Relaxed structures from a DFT study of an O dangling bond (backed by one Si) near the interface of SiO2 on Si(001) (model 4)

They can include metastable forms and reference structures, such as a clean host or a free molecule. Learned potentials proposed many of the starting structures, and made any amorphous part.

A periodic cell (H5O109Si165, net moment 1 μB), relaxed in r2SCAN:
279
Lattice="11.5491 0 0 0 11.5491 0 0.6552 -0.0234 34.7783" pbc="T T T"
Si 10.499 0.017 0.23
O 7.776 7.344 0.268
Si 6.168 11.212 0.36
O 9.939 1.511 0.528
Si 6.217 7.72 0.534
Si 1.318 0.005 0.775
Si 1.335 3.957 0.787
O 6.249 1.199 0.903
Si 10.492 4.213 0.922
Si 1.503 7.698 1.047
Si 10.655 7.724 1.048
O 5.554 6.346 1.086
O 9.711 10.775 1.411
O 5.914 3.773 1.676
Si 1.872 1.956 2.017
Si 9.83 2.277 2.008
Si 6.005 9.547 2.018
Si 5.982 2.199 2.17
Si 1.995 5.726 2.225
Si 1.949 9.698 2.158
Si 5.856 5.301 2.293
Si 9.959 5.926 2.348
Si 9.888 9.453 2.364
Si 3.914 1.883 3.332
Si 4.01 9.598 3.35
Si 7.936 1.949 3.445
Si 0.091 1.925 3.532
Si 7.888 5.728 3.48
Si 7.846 9.508 3.512
Si 3.929 5.636 3.578
Si 0.209 9.63 3.735
Si 0.224 5.757 3.761
Si 3.985 7.671 4.793
Si 4.003 11.519 4.753
Si 7.895 11.521 4.785
Si 3.931 3.706 4.882
Si 7.913 3.82 4.878
Si 7.818 7.62 4.893
Si 0.159 0.045 4.965
Si 0.149 3.781 4.984
Si 0.203 7.693 5.048
Si 5.939 11.539 6.14
Si 5.921 3.787 6.178
Si 5.883 7.656 6.212
Si 2.134 11.535 6.239
Si 2.079 3.758 6.314
Si 9.771 3.81 6.307
Si 2.155 7.679 6.308
Si 9.75 7.659 6.27
Si 9.754 11.525 6.256
Si 5.918 9.608 7.541
Si 5.939 1.883 7.567
Si 9.759 1.881 7.641
Si 2.113 5.721 7.624
Si 5.901 5.716 7.557
Si 9.773 5.744 7.633
Si 2.117 9.617 7.633
Si 9.76 9.59 7.608
Si 2.109 1.86 7.668
Si 7.823 5.736 8.939
Si 7.825 9.583 8.939
Si 4.047 1.897 8.987
Si 7.831 1.891 8.978
Si 11.7 1.868 8.984
Si 4.028 5.715 8.982
Si 11.715 5.732 8.962
Si 4.044 9.609 8.986
Si 11.702 9.579 8.958
Si 7.841 3.836 10.322
Si 11.705 3.813 10.331
Si 4.034 7.649 10.327
Si 11.713 7.646 10.324
Si 7.835 7.653 10.306
Si 7.831 11.496 10.304
Si 11.678 11.495 10.333
Si 4.037 3.813 10.367
Si 4.037 11.533 10.35
Si 2.082 3.808 11.692
Si 5.963 3.837 11.734
Si 9.766 3.844 11.686
Si 2.098 7.623 11.678
Si 5.947 7.637 11.713
Si 9.768 7.646 11.664
Si 2.073 11.495 11.656
Si 5.959 11.526 11.716
Si 9.736 11.512 11.676
Si 2.048 1.864 13.012
Si 9.699 1.912 13.019
Si 2.098 9.56 12.997
Si 5.922 9.578 13.032
Si 9.767 9.573 13.007
Si 6.017 1.91 13.075
Si 2.096 5.715 13.088
Si 5.973 5.738 13.138
Si 9.774 5.755 13.088
Si 4.028 1.805 14.283
Si 11.618 1.889 14.329
Si 11.719 9.588 14.327
Si 3.995 9.502 14.385
Si 7.848 9.606 14.364
Si 4.024 5.689 14.473
Si 7.898 5.771 14.546
Si 11.704 5.766 14.451
Si 7.894 1.998 14.561
Si 3.979 3.655 15.685
Si 11.604 3.781 15.725
Si 4.054 11.449 15.661
Si 7.926 11.503 15.732
Si 11.694 11.514 15.662
Si 3.985 7.624 15.826
Si 11.706 7.743 15.776
Si 7.831 7.767 15.814
Si 8.003 3.938 16.083
Si 2.106 0.281 16.892
Si 2.015 3.362 16.863
Si 5.987 0.039 17.014
Si 9.776 8.133 17.085
Si 9.84 11.254 17.082
O 6.783 3.999 17.21
Si 5.914 7.599 17.177
Si 2.044 7.707 17.176
O 2.044 1.825 17.433
Si 5.432 3.109 17.433
Si 9.963 3.959 17.423
O 5.949 1.578 17.52
O 9.834 9.694 17.607
H 5.953 6.252 17.801
O 1.969 4.327 18.158
O 2.155 10.887 18.2
O 6.079 10.635 18.341
O 9.905 0.708 18.369
O 9.748 7.195 18.417
Si 1.861 5.877 18.599
O 4.623 3.3 18.823
Si 2.441 9.413 18.805
Si 5.598 9.172 18.88
Si 9.842 2.216 19.003
Si 10.357 5.788 18.978
O 4.008 9.252 19.174
O 0.393 6.008 19.283
O 3.129 6.104 19.557
O 8.433 2.371 19.79
O 11.043 2.469 20.073
O 1.639 9.437 20.21
O 6.336 8.805 20.278
H 10.171 9.604 20.325
Si 4.573 2.801 20.376
O 9.656 5.523 20.41
O 6.035 2.261 20.743
O 5.43 6.369 20.707
O 0.909 0.434 20.776
O 3.61 1.577 20.828
Si 3.962 5.722 20.878
Si 7.559 2.427 21.151
O 4.119 4.138 21.161
Si 6.331 7.562 21.333
Si 11.702 1.737 21.365
Si 1.383 10.547 21.378
O 7.835 7.052 21.523
Si 9.303 6.423 21.726
Si 10.351 9.245 21.735
O 7.717 3.832 21.94
O 10.368 7.624 21.901
O 3.105 6.356 22.07
O 8.009 1.27 22.191
O 1.005 2.812 22.233
O 2.743 10.933 22.172
Si 3.628 0.761 22.278
O 10.594 1.115 22.347
O 11.763 9.872 22.28
H 4.99 0.377 22.637
O 9.087 9.851 22.555
O 5.686 7.967 22.751
O 9.342 5.478 23.045
Si 9.274 1.377 23.217
O 3.032 1.763 23.415
Si 8.442 4.163 23.357
Si 1.913 2.92 23.601
Si 2.85 5.98 23.614
O 9.328 2.883 23.814
O 2.545 4.401 23.762
O 1.565 6.867 24.058
Si 8.742 10.239 24.086
O 9.172 0.24 24.348
Si 5.408 7.519 24.284
O 4.209 6.432 24.389
O 7.162 10.133 24.352
O 7.353 4.428 24.509
O 1.031 2.639 24.937
O 6.773 6.909 24.918
O 9.568 9.216 25.007
O 5.049 8.838 25.149
Si 0.932 7.075 25.523
Si 6.12 9.987 25.581
Si 7.232 5.545 25.663
O 11.188 6.113 25.744
O 11.977 8.592 25.843
O 5.179 2.43 25.898
O 5.301 11.333 25.873
Si 10.476 9.043 26.326
O 8.667 5.671 26.386
Si 0.916 2.312 26.515
O 2.128 6.587 26.498
Si 5.478 1.142 26.772
O 11.228 1.307 26.779
O 6.149 5.192 26.805
Si 10.059 6.251 26.912
O 7.005 9.516 26.878
O 2.251 1.57 27.014
O 10.392 10.407 27.146
O 9.9 7.833 27.245
O 6.988 1.019 27.386
O 0.71 3.636 27.422
Si 10.632 0.27 27.862
O 2.682 10.7 27.945
Si 2.604 6.608 28.032
O 4.524 1.034 28.121
Si 2.944 0.742 28.198
O 10.577 5.464 28.23
Si 5.73 5.943 28.165
O 4.138 6.156 28.186
O 4.866 9.261 28.223
O 6.567 7.326 28.333
Si 6.441 8.938 28.277
O 9.319 0.943 28.49
O 2.452 8.132 28.535
Si 11.919 4.645 28.635
Si 7.787 1.355 28.726
Si 3.354 9.45 28.702
O 1.63 5.639 28.88
O 7.612 2.928 29.084
O 11.619 11.479 29.093
O 6.167 5.101 29.463
O 7.215 9.577 29.544
O 2.299 1.113 29.664
O 7.239 0.579 30.039
O 11.662 3.898 30.038
Si 6.734 3.76 30.14
Si 0.946 0.467 30.327
O 3.454 9.753 30.274
O 5.447 2.954 30.731
H 6.989 6.984 30.659
Si 7.294 10.678 30.733
O 11.609 1.54 31.146
O 1.318 10.803 31.346
Si 11.663 3.124 31.445
O 7.669 4.191 31.398
O 6.904 7.494 31.471
Si 2.543 9.777 31.587
O 8.666 10.607 31.615
O 6.033 10.549 31.737
O 2.015 8.296 32.011
O 4.363 7.101 32.225
Si 5.005 2.615 32.252
O 1.442 3.313 32.333
O 4.498 1.099 32.362
O 10.444 3.637 32.37
Si 5.921 7.013 32.648
O 3.577 10.245 32.739
Si 4.923 11.133 32.745
O 3.911 3.671 32.786
O 2.192 5.736 32.809
Si 2.877 7.199 32.847
Si 7.188 4.201 32.952
Si 9.207 10.32 33.111
O 6.303 2.865 33.203
Si 2.452 4.181 33.228
O 6.267 5.513 33.155
O 9.528 8.735 33.156
O 10.057 6.119 33.273
O 10.597 11.073 33.547
Si 10.008 4.52 33.658
O 6.16 8.037 33.894
O 8.445 4.175 33.953
Si 9.776 7.476 34.131
O 8.087 10.799 34.194
H 2.744 0.053 34.304
O 5.466 11.106 34.264
O 2.943 7.676 34.389

A periodic cell (H5O109Si165, charge -1), relaxed in HSE06:
279
Lattice="11.5491 0 0 0 11.5491 0 0.6552 -0.0234 34.7783" pbc="T T T"
Si 10.495 0.006 0.261
O 7.795 7.338 0.308
Si 6.16 11.199 0.378
O 9.941 1.497 0.565
Si 6.234 7.701 0.561
Si 1.324 3.949 0.804
Si 1.312 11.541 0.812
O 6.229 1.178 0.937
Si 10.485 4.2 0.942
O 5.571 6.329 1.109
Si 1.496 7.697 1.087
Si 10.655 7.712 1.095
O 9.717 10.758 1.437
O 5.916 3.76 1.711
Si 1.867 1.951 2.034
Si 9.833 2.268 2.036
Si 6.001 9.533 2.036
Si 5.976 2.186 2.196
Si 1.985 5.715 2.244
Si 1.937 9.693 2.2
Si 5.859 5.287 2.318
Si 9.956 5.908 2.372
Si 9.887 9.444 2.398
Si 3.906 1.879 3.35
Si 4.007 9.591 3.37
Si 7.933 1.941 3.464
Si 7.885 5.717 3.502
Si 7.84 9.503 3.532
Si 0.092 1.92 3.552
Si 3.924 5.628 3.589
Si 0.221 5.747 3.779
Si 0.202 9.624 3.769
Si 3.979 7.663 4.804
Si 3.999 11.515 4.767
Si 7.892 11.515 4.802
Si 3.924 3.702 4.895
Si 7.911 3.81 4.896
Si 7.814 7.612 4.907
Si 0.157 0.043 4.986
Si 0.147 3.773 5.001
Si 0.199 7.681 5.066
Si 5.916 3.783 6.185
Si 5.876 7.65 6.219
Si 5.934 11.536 6.15
Si 2.077 3.752 6.325
Si 9.769 3.804 6.319
Si 2.152 7.673 6.318
Si 9.745 7.652 6.28
Si 2.132 11.532 6.252
Si 9.749 11.522 6.27
Si 5.912 9.604 7.544
Si 5.935 1.881 7.573
Si 2.111 5.716 7.63
Si 5.896 5.711 7.561
Si 9.768 5.738 7.639
Si 2.116 9.613 7.64
Si 9.756 9.583 7.613
Si 2.107 1.857 7.677
Si 9.754 1.877 7.651
Si 7.818 5.733 8.938
Si 7.819 9.579 8.939
Si 4.045 1.895 8.992
Si 7.827 1.889 8.982
Si 11.697 1.865 8.987
Si 4.025 5.711 8.985
Si 11.712 5.729 8.962
Si 4.041 9.606 8.99
Si 11.697 9.576 8.96
Si 7.836 3.835 10.32
Si 11.702 3.811 10.329
Si 4.031 7.645 10.326
Si 7.829 7.649 10.302
Si 11.711 7.641 10.321
Si 7.825 11.491 10.3
Si 11.675 11.492 10.331
Si 4.035 3.812 10.368
Si 4.036 11.533 10.35
Si 2.07 11.495 11.649
Si 2.078 3.806 11.687
Si 5.961 3.836 11.731
Si 9.762 3.845 11.678
Si 2.094 7.621 11.672
Si 5.944 7.633 11.707
Si 9.764 7.643 11.654
Si 5.957 11.525 11.71
Si 9.73 11.511 11.667
Si 2.043 1.863 13.003
Si 9.694 1.911 13.004
Si 2.095 9.56 12.985
Si 5.917 9.577 13.021
Si 9.765 9.57 12.992
Si 6.018 1.909 13.066
Si 2.093 5.713 13.081
Si 5.972 5.737 13.132
Si 9.771 5.754 13.078
Si 4.027 1.802 14.261
Si 11.609 1.891 14.31
Si 7.846 9.605 14.339
Si 11.716 9.59 14.306
Si 11.699 5.766 14.439
Si 3.99 9.501 14.369
Si 7.894 1.998 14.547
Si 4.021 5.687 14.46
Si 7.897 5.771 14.534
Si 4.049 11.451 15.64
Si 11.687 11.516 15.64
Si 3.971 3.65 15.662
Si 11.591 3.779 15.708
Si 7.928 11.498 15.708
Si 3.981 7.624 15.807
Si 11.708 7.748 15.755
Si 7.83 7.773 15.789
Si 7.999 3.935 16.067
Si 2.006 3.361 16.829
Si 2.098 0.284 16.859
Si 5.988 0.037 16.977
Si 5.913 7.608 17.148
Si 9.775 8.139 17.053
Si 9.836 11.254 17.059
O 6.768 4.004 17.178
Si 2.043 7.71 17.159
O 2.033 1.826 17.396
Si 5.429 3.101 17.404
Si 9.953 3.95 17.411
O 5.966 1.579 17.464
O 9.834 9.695 17.581
H 5.962 6.264 17.773
O 1.973 4.337 18.114
O 2.134 10.886 18.161
O 9.897 0.711 18.341
O 6.079 10.64 18.305
O 9.744 7.188 18.37
Si 1.855 5.876 18.573
O 4.622 3.264 18.795
Si 5.594 9.183 18.848
Si 2.436 9.425 18.779
Si 10.348 5.788 18.945
Si 9.846 2.208 18.998
O 4.005 9.27 19.125
O 0.383 6.001 19.241
O 3.111 6.099 19.541
O 8.446 2.368 19.791
O 11.052 2.45 20.059
O 6.324 8.811 20.245
O 1.647 9.453 20.186
H 10.152 9.633 20.334
Si 4.581 2.791 20.356
O 9.645 5.539 20.374
O 6.045 2.257 20.713
O 5.409 6.386 20.68
O 0.915 0.436 20.792
O 3.624 1.573 20.824
Si 3.953 5.72 20.856
Si 7.56 2.424 21.145
O 4.133 4.138 21.118
Si 6.318 7.573 21.305
Si 11.699 1.736 21.369
Si 1.393 10.545 21.372
O 7.82 7.055 21.48
Si 9.287 6.43 21.692
Si 10.347 9.252 21.737
O 7.704 3.827 21.931
O 10.349 7.63 21.871
O 3.09 6.337 22.049
O 8.004 1.269 22.182
O 0.99 2.811 22.244
O 2.758 10.923 22.155
Si 3.636 0.757 22.276
O 10.579 1.114 22.333
O 11.775 9.855 22.263
H 4.997 0.376 22.636
O 9.101 9.85 22.581
O 5.681 7.984 22.719
O 9.33 5.479 23.001
Si 9.265 1.381 23.21
Si 8.435 4.167 23.342
O 3.015 1.75 23.395
Si 1.917 2.916 23.603
Si 2.855 5.974 23.599
O 2.547 4.397 23.741
O 9.329 2.892 23.785
O 1.574 6.86 24.051
Si 8.748 10.247 24.109
O 9.169 0.253 24.343
O 4.215 6.445 24.349
Si 5.413 7.534 24.256
O 7.178 10.122 24.385
O 7.374 4.442 24.506
O 1.051 2.643 24.945
O 6.78 6.911 24.859
O 9.597 9.245 25.028
O 5.055 8.84 25.128
Si 0.946 7.078 25.516
Si 7.236 5.568 25.644
Si 6.11 9.995 25.602
O 11.2 6.123 25.738
O 11.998 8.595 25.833
O 5.245 2.494 25.945
O 5.303 11.325 25.894
Si 10.507 9.053 26.337
O 8.673 5.712 26.361
Si 0.936 2.301 26.52
O 2.138 6.591 26.49
Si 5.487 1.21 26.733
O 11.245 1.298 26.764
O 6.16 5.278 26.797
Si 10.069 6.26 26.901
O 6.984 9.461 26.888
O 2.255 1.561 27.032
O 10.43 10.403 27.174
O 9.938 7.838 27.251
O 6.992 0.953 27.397
O 0.706 3.622 27.426
Si 10.644 0.283 27.864
Si 2.6 6.607 28.027
O 2.657 10.694 27.968
O 4.545 0.988 28.121
Si 2.979 0.734 28.198
O 10.573 5.455 28.212
Si 5.72 5.948 28.18
O 4.129 6.16 28.195
O 4.843 9.245 28.231
Si 6.417 8.938 28.3
O 6.543 7.33 28.441
O 9.334 0.969 28.47
O 2.433 8.126 28.533
Si 11.915 4.64 28.623
Si 7.789 1.344 28.703
Si 3.336 9.443 28.705
O 1.62 5.638 28.863
O 7.597 2.914 29.073
O 11.617 11.514 29.109
O 6.131 5.064 29.452
O 7.188 9.598 29.559
O 2.325 1.107 29.669
O 11.659 3.912 30.036
O 7.307 0.593 30.061
Si 6.719 3.737 30.125
Si 0.97 0.481 30.325
O 3.443 9.718 30.283
H 6.906 7.121 30.617
Si 7.3 10.696 30.743
O 5.441 2.945 30.754
O 11.655 1.56 31.163
O 1.319 10.806 31.343
Si 11.687 3.143 31.442
O 7.665 4.178 31.376
O 6.895 7.526 31.488
Si 2.541 9.784 31.593
O 8.656 10.581 31.649
O 6.03 10.601 31.74
O 2.019 8.312 32.053
Si 5.01 2.634 32.277
O 1.466 3.358 32.322
O 4.368 7.118 32.277
O 4.492 1.128 32.424
O 10.477 3.652 32.381
Si 5.932 7.024 32.664
O 3.574 10.276 32.734
O 3.925 3.692 32.827
Si 4.922 11.156 32.757
Si 7.203 4.208 32.928
O 2.207 5.758 32.864
Si 2.882 7.223 32.891
O 6.293 5.524 33.143
Si 9.203 10.314 33.141
O 6.315 2.884 33.214
Si 2.463 4.198 33.248
O 9.539 8.733 33.202
O 10.086 6.125 33.307
O 10.591 11.07 33.579
Si 10.023 4.522 33.664
O 8.459 4.181 33.928
O 6.187 8.023 33.924
Si 9.791 7.474 34.168
O 8.089 10.794 34.227
H 2.744 0.005 34.345
O 5.468 11.088 34.274
O 2.932 7.702 34.431

A periodic cell (H5O109Si165, net moment 1 μB), relaxed in HSE06:
279
Lattice="11.5491 0 0 0 11.5491 0 0.6552 -0.0234 34.7783" pbc="T T T"
Si 10.499 0.014 0.258
O 7.781 7.36 0.291
Si 6.168 11.21 0.38
O 9.937 1.502 0.563
Si 6.226 7.721 0.577
Si 1.327 3.953 0.813
Si 1.313 11.547 0.813
O 6.227 1.192 0.926
Si 10.49 4.203 0.951
O 5.571 6.344 1.118
Si 1.484 7.7 1.092
Si 10.646 7.712 1.104
O 9.71 10.749 1.413
O 5.913 3.77 1.702
Si 1.871 1.954 2.039
Si 9.832 2.269 2.039
Si 6.001 9.552 2.045
Si 5.975 2.197 2.194
Si 1.987 5.722 2.248
Si 1.937 9.697 2.197
Si 5.857 5.294 2.324
Si 9.951 5.909 2.378
Si 9.883 9.453 2.398
Si 3.909 1.886 3.352
Si 4.004 9.6 3.374
Si 7.931 1.949 3.464
Si 7.881 5.721 3.509
Si 7.841 9.514 3.539
Si 0.092 1.925 3.554
Si 3.924 5.633 3.595
Si 0.22 5.752 3.781
Si 0.201 9.634 3.767
Si 3.979 7.67 4.806
Si 3.998 11.523 4.77
Si 7.891 11.525 4.806
Si 3.923 3.707 4.899
Si 7.909 3.815 4.9
Si 7.813 7.619 4.909
Si 0.157 0.049 4.988
Si 0.146 3.778 5.003
Si 0.197 7.689 5.064
Si 5.915 3.788 6.189
Si 5.876 7.656 6.222
Si 5.933 11.543 6.154
Si 2.075 3.756 6.329
Si 9.768 3.808 6.322
Si 2.151 7.681 6.318
Si 9.745 7.658 6.281
Si 2.131 11.538 6.255
Si 9.749 11.529 6.272
Si 5.912 9.609 7.546
Si 5.933 1.886 7.577
Si 2.11 5.722 7.63
Si 5.896 5.717 7.563
Si 9.768 5.744 7.639
Si 2.115 9.618 7.641
Si 9.756 9.589 7.614
Si 2.106 1.862 7.68
Si 9.754 1.882 7.654
Si 7.818 5.738 8.94
Si 7.819 9.584 8.94
Si 4.044 1.899 8.994
Si 7.826 1.893 8.984
Si 11.696 1.869 8.991
Si 4.024 5.716 8.985
Si 11.711 5.734 8.964
Si 4.04 9.611 8.991
Si 11.697 9.581 8.961
Si 7.836 3.839 10.321
Si 11.702 3.816 10.33
Si 4.031 7.65 10.326
Si 11.71 7.646 10.322
Si 7.829 7.653 10.303
Si 7.825 11.495 10.302
Si 11.674 11.496 10.333
Si 4.034 3.817 10.369
Si 4.035 11.537 10.352
Si 2.078 3.81 11.689
Si 5.961 3.84 11.73
Si 9.761 3.848 11.678
Si 2.094 7.625 11.673
Si 5.943 7.638 11.708
Si 9.763 7.648 11.656
Si 2.07 11.498 11.65
Si 5.957 11.528 11.711
Si 9.73 11.514 11.669
Si 2.043 1.865 13.004
Si 9.695 1.914 13.004
Si 2.095 9.563 12.986
Si 5.917 9.58 13.022
Si 9.764 9.574 12.995
Si 6.017 1.912 13.065
Si 2.093 5.717 13.081
Si 5.971 5.741 13.13
Si 9.771 5.758 13.077
Si 4.027 1.803 14.261
Si 11.61 1.891 14.31
Si 7.844 9.61 14.343
Si 11.716 9.594 14.308
Si 11.699 5.769 14.438
Si 3.99 9.504 14.369
Si 7.894 1.999 14.545
Si 4.022 5.688 14.459
Si 7.897 5.776 14.531
Si 4.049 11.453 15.643
Si 11.688 11.517 15.644
Si 3.971 3.651 15.662
Si 11.598 3.781 15.707
Si 7.925 11.503 15.714
Si 3.983 7.625 15.805
Si 7.832 7.776 15.791
Si 11.704 7.751 15.755
Si 7.998 3.938 16.057
Si 2.009 3.359 16.833
Si 2.1 0.286 16.862
Si 5.984 0.041 16.983
Si 5.915 7.607 17.148
Si 9.775 8.142 17.058
Si 9.836 11.253 17.059
O 6.774 4.002 17.178
Si 2.042 7.709 17.152
O 2.037 1.827 17.408
Si 5.431 3.105 17.399
Si 9.953 3.955 17.4
O 5.951 1.579 17.488
O 9.833 9.697 17.592
H 5.961 6.267 17.784
O 1.979 4.334 18.122
O 2.141 10.887 18.168
O 9.897 0.711 18.346
O 6.075 10.643 18.315
O 9.746 7.192 18.381
Si 1.852 5.876 18.567
O 4.639 3.291 18.803
Si 5.593 9.182 18.845
Si 2.44 9.42 18.77
Si 10.35 5.787 18.938
Si 9.837 2.213 18.98
O 4.005 9.264 19.139
O 0.384 5.997 19.247
O 3.107 6.103 19.544
O 8.434 2.367 19.781
O 11.03 2.459 20.065
O 1.652 9.448 20.186
Si 4.579 2.802 20.349
O 6.316 8.812 20.255
H 10.159 9.614 20.313
O 9.651 5.536 20.378
O 6.03 2.25 20.742
O 5.413 6.376 20.691
O 0.908 0.435 20.773
O 3.609 1.587 20.817
Si 3.951 5.718 20.848
Si 7.556 2.421 21.13
O 4.126 4.138 21.133
Si 11.695 1.734 21.349
Si 6.32 7.569 21.299
Si 1.389 10.545 21.354
O 7.823 7.059 21.489
Si 9.29 6.43 21.685
Si 10.357 9.246 21.717
O 7.703 3.823 21.926
O 10.352 7.628 21.885
O 3.099 6.341 22.051
O 8.009 1.273 22.18
O 1.002 2.8 22.231
O 2.74 10.942 22.161
Si 3.625 0.767 22.254
O 10.596 1.117 22.345
O 11.774 9.861 22.256
H 4.985 0.38 22.622
O 9.111 9.859 22.562
O 5.694 7.963 22.733
O 9.322 5.485 23.008
Si 9.274 1.386 23.198
Si 8.44 4.166 23.326
O 3.045 1.767 23.407
Si 1.914 2.915 23.585
Si 2.845 5.973 23.589
O 9.327 2.892 23.791
O 2.549 4.393 23.754
O 1.562 6.853 24.043
Si 8.766 10.253 24.083
O 9.163 0.26 24.341
Si 5.404 7.512 24.255
O 4.2 6.437 24.367
O 7.188 10.128 24.363
O 7.365 4.424 24.5
O 1.056 2.637 24.939
O 6.755 6.898 24.913
O 9.589 9.248 25.022
O 5.061 8.834 25.131
Si 0.935 7.062 25.506
Si 7.24 5.543 25.647
Si 6.144 9.955 25.574
O 11.187 6.11 25.731
O 5.185 2.337 25.823
O 11.992 8.58 25.834
O 5.33 11.322 25.87
Si 10.501 9.04 26.327
O 8.666 5.685 26.378
Si 0.929 2.306 26.511
O 2.127 6.568 26.479
Si 5.499 1.06 26.823
O 11.265 1.276 26.767
O 6.16 5.153 26.785
Si 10.066 6.249 26.9
O 6.996 9.521 26.896
O 2.274 1.579 27.017
O 9.917 7.828 27.236
O 10.432 10.387 27.174
O 6.993 1.111 27.4
O 0.703 3.614 27.43
Si 10.659 0.262 27.862
O 2.699 10.692 27.938
Si 2.609 6.585 28.008
O 4.516 1.037 28.116
Si 5.73 5.916 28.142
O 4.137 6.109 28.15
Si 2.929 0.73 28.205
O 10.579 5.455 28.212
O 4.874 9.273 28.249
O 6.547 7.307 28.291
Si 6.44 8.917 28.293
O 9.335 0.953 28.445
O 2.477 8.111 28.503
Si 11.916 4.637 28.633
Si 3.354 9.435 28.706
Si 7.825 1.366 28.754
O 1.631 5.628 28.858
O 7.653 2.922 29.148
O 11.624 11.499 29.111
O 6.173 5.076 29.432
O 7.226 9.538 29.556
O 2.306 1.103 29.667
O 7.275 0.531 30.013
O 11.659 3.911 30.041
Si 6.743 3.77 30.168
Si 0.948 0.478 30.349
O 3.416 9.736 30.272
O 5.458 2.962 30.746
Si 7.31 10.645 30.745
H 7.044 6.903 30.765
O 11.626 1.567 31.151
O 7.658 4.244 31.414
O 1.316 10.813 31.359
Si 11.673 3.151 31.46
O 6.879 7.489 31.505
Si 2.534 9.779 31.604
O 8.667 10.585 31.639
O 6.028 10.556 31.718
O 2.013 8.304 32.036
Si 5.015 2.627 32.273
O 1.457 3.34 32.329
O 4.357 7.123 32.279
O 4.524 1.109 32.367
O 10.458 3.664 32.381
Si 5.911 7.022 32.702
O 3.582 10.268 32.726
Si 4.935 11.141 32.747
O 3.913 3.666 32.809
O 2.207 5.741 32.837
Si 2.866 7.212 32.889
Si 7.191 4.223 32.975
Si 9.214 10.321 33.144
O 6.32 2.879 33.205
O 6.257 5.519 33.187
O 9.549 8.741 33.191
Si 2.457 4.186 33.257
O 10.072 6.131 33.307
O 10.597 11.088 33.565
Si 10.022 4.532 33.683
O 6.159 8.038 33.941
O 8.456 4.187 33.955
Si 9.789 7.484 34.172
O 8.087 10.805 34.21
H 2.741 0.018 34.342
O 5.481 11.098 34.257
O 2.902 7.696 34.421
